Relaxed point defects in Rh3Nb4O14 (P42/mnm)

Each is one defect in a periodic cell, named by the atoms that it adds and removes. Nearby atoms may have rearranged, and its site needn't be the most stable one. Unless it was free, the lattice is the bulk crystal's, which may come from another functional.

One O vacancy (Nb32O111Rh24), relaxed in r2SCAN:
167
Lattice="9.4766 0 0 9.4766 9.4766 0 18.9532 0 21.1251" pbc="T T T"
Rh 4.748 0.004 0.004
Rh 9.495 0.018 0.015
O 6.199 1.443 0.002
Rh 9.48 4.748 0.004
Rh 14.229 4.753 0.011
O 10.919 6.199 0.002
O 15.671 6.194 0.009
Nb 7.167 2.337 1.521
O 5.757 3.806 1.531
O 13.282 5.757 1.531
Nb 16.62 7.144 1.514
Nb 11.814 7.167 1.521
O 3.79 0.924 1.564
O 8.565 0.951 1.584
Nb 11.839 2.362 1.583
O 10.401 3.79 1.564
O 8.553 5.701 1.569
O 10.428 8.565 1.584
O 15.177 8.553 1.569
O 12.857 3.38 2.774
O 6.175 1.436 3.006
O 10.904 1.428 3.019
O 8.046 3.325 3.016
Nb 14.238 4.762 3.036
O 10.912 6.175 3.006
O 15.658 6.181 2.953
O 12.802 8.046 3.016
O 17.563 8.086 3.02
Nb 4.728 0.026 3.15
Nb 9.503 4.728 3.15
Nb 9.5 0.024 3.289
O 15.135 3.778 4.44
O 13.255 5.658 4.44
O 13.234 0.964 4.506
O 10.44 3.757 4.506
O 17.982 5.712 4.459
O 15.188 8.505 4.459
O 8.575 1.064 4.562
Rh 7.091 2.399 4.576
Rh 11.876 7.091 4.576
Rh 16.563 7.087 4.554
O 20.017 8.575 4.562
Rh 11.826 2.349 4.726
Rh 14.198 4.722 5.993
Rh 18.923 4.742 5.985
Rh 23.695 9.447 5.985
Rh 9.703 0.227 6.132
O 15.597 1.407 6.091
O 12.795 3.319 6.144
O 17.491 3.382 6.093
O 15.609 6.132 6.076
O 20.36 6.121 6.091
O 17.508 8.032 6.076
O 22.335 8.014 6.093
Nb 11.779 2.302 7.399
Nb 16.494 2.428 7.434
Nb 21.381 7.017 7.434
Nb 16.601 7.125 7.409
O 13.179 0.853 7.518
O 19.807 3.702 7.518
O 8.539 1.057 7.61
O 15.12 3.803 7.557
O 13.279 5.644 7.557
O 18 5.666 7.574
O 20.01 8.539 7.61
O 24.619 8.524 7.574
Nb 9.484 0.008 8.93
O 12.742 3.265 8.925
O 10.89 1.413 9.043
O 15.609 1.412 8.985
O 17.49 3.326 9.023
Nb 18.928 4.703 9.044
O 15.603 6.127 9.022
O 20.365 6.132 8.985
O 22.279 8.014 9.023
O 17.531 8.054 8.978
Nb 23.656 9.451 9.044
Nb 14.21 4.734 9.165
Rh 11.84 2.364 10.547
Rh 16.574 7.097 10.541
O 13.278 0.918 10.56
O 18.051 0.882 10.564
Rh 16.578 2.333 10.557
O 15.173 3.716 10.573
O 19.871 3.801 10.56
O 18.019 5.65 10.551
O 22.669 5.697 10.573
Rh 21.286 7.102 10.557
O 24.603 8.543 10.551
O 19.835 8.575 10.564
Nb 23.68 4.727 11.983
Nb 28.419 9.466 12.049
O 15.636 1.398 12.126
O 20.383 1.43 12.136
O 17.518 3.294 12.114
O 22.259 3.306 12.127
Nb 18.944 4.732 12.055
O 20.351 6.16 12.126
O 25.115 6.162 12.11
O 22.247 8.042 12.114
O 26.987 8.033 12.127
Nb 23.685 9.467 12.055
O 18.003 0.941 13.548
O 29.37 8.527 13.548
O 13.276 0.93 13.563
O 19.883 3.8 13.563
O 24.622 3.798 13.583
O 18 5.655 13.565
O 22.752 5.669 13.583
O 24.609 8.524 13.565
Nb 16.553 2.395 13.679
Nb 21.318 2.365 13.668
Nb 21.348 7.077 13.679
Nb 26.048 7.095 13.672
O 15.62 1.397 15.031
O 20.356 1.403 15.027
O 17.55 3.325 15.029
O 22.28 3.327 15.029
O 20.35 6.143 15.031
O 25.091 6.138 15.03
O 22.278 8.074 15.029
O 27.023 8.069 15.012
Rh 18.951 4.734 15.132
Rh 23.686 4.733 15.133
Rh 23.687 9.474 15.132
Rh 28.427 9.473 15.111
Rh 26.064 7.111 16.548
O 17.995 0.957 16.647
Rh 21.32 2.367 16.554
Rh 26.066 2.36 16.553
Rh 30.79 7.113 16.553
O 29.387 8.519 16.647
O 22.727 0.969 16.656
O 19.922 3.774 16.656
O 24.668 3.767 16.658
O 22.721 5.714 16.658
O 27.464 5.704 16.653
O 24.657 8.511 16.653
Nb 18.956 0.003 18.012
Nb 23.693 0.002 18.002
Nb 28.432 4.74 18.002
Nb 23.706 4.753 17.984
O 20.385 1.432 18.125
O 25.131 1.428 18.122
O 22.27 3.317 18.112
O 27.003 3.305 18.118
O 25.131 6.177 18.119
O 29.858 6.178 18.122
O 26.999 8.046 18.114
O 31.735 8.05 18.118
O 22.764 0.946 19.55
O 27.492 0.944 19.561
Nb 21.341 2.388 19.629
Nb 26.058 2.38 19.632
O 24.637 3.803 19.563
O 29.376 3.811 19.55
O 27.492 5.685 19.559
O 32.233 5.684 19.563
Nb 26.071 7.118 19.644
Nb 30.81 7.105 19.632
O 29.374 8.539 19.561
O 34.115 8.539 19.559
O 20.422 1.469 21.096
O 22.239 3.286 21.103
O 27.009 3.287 21.113
O 27.017 8.064 21.113
O 31.717 8.056 21.113
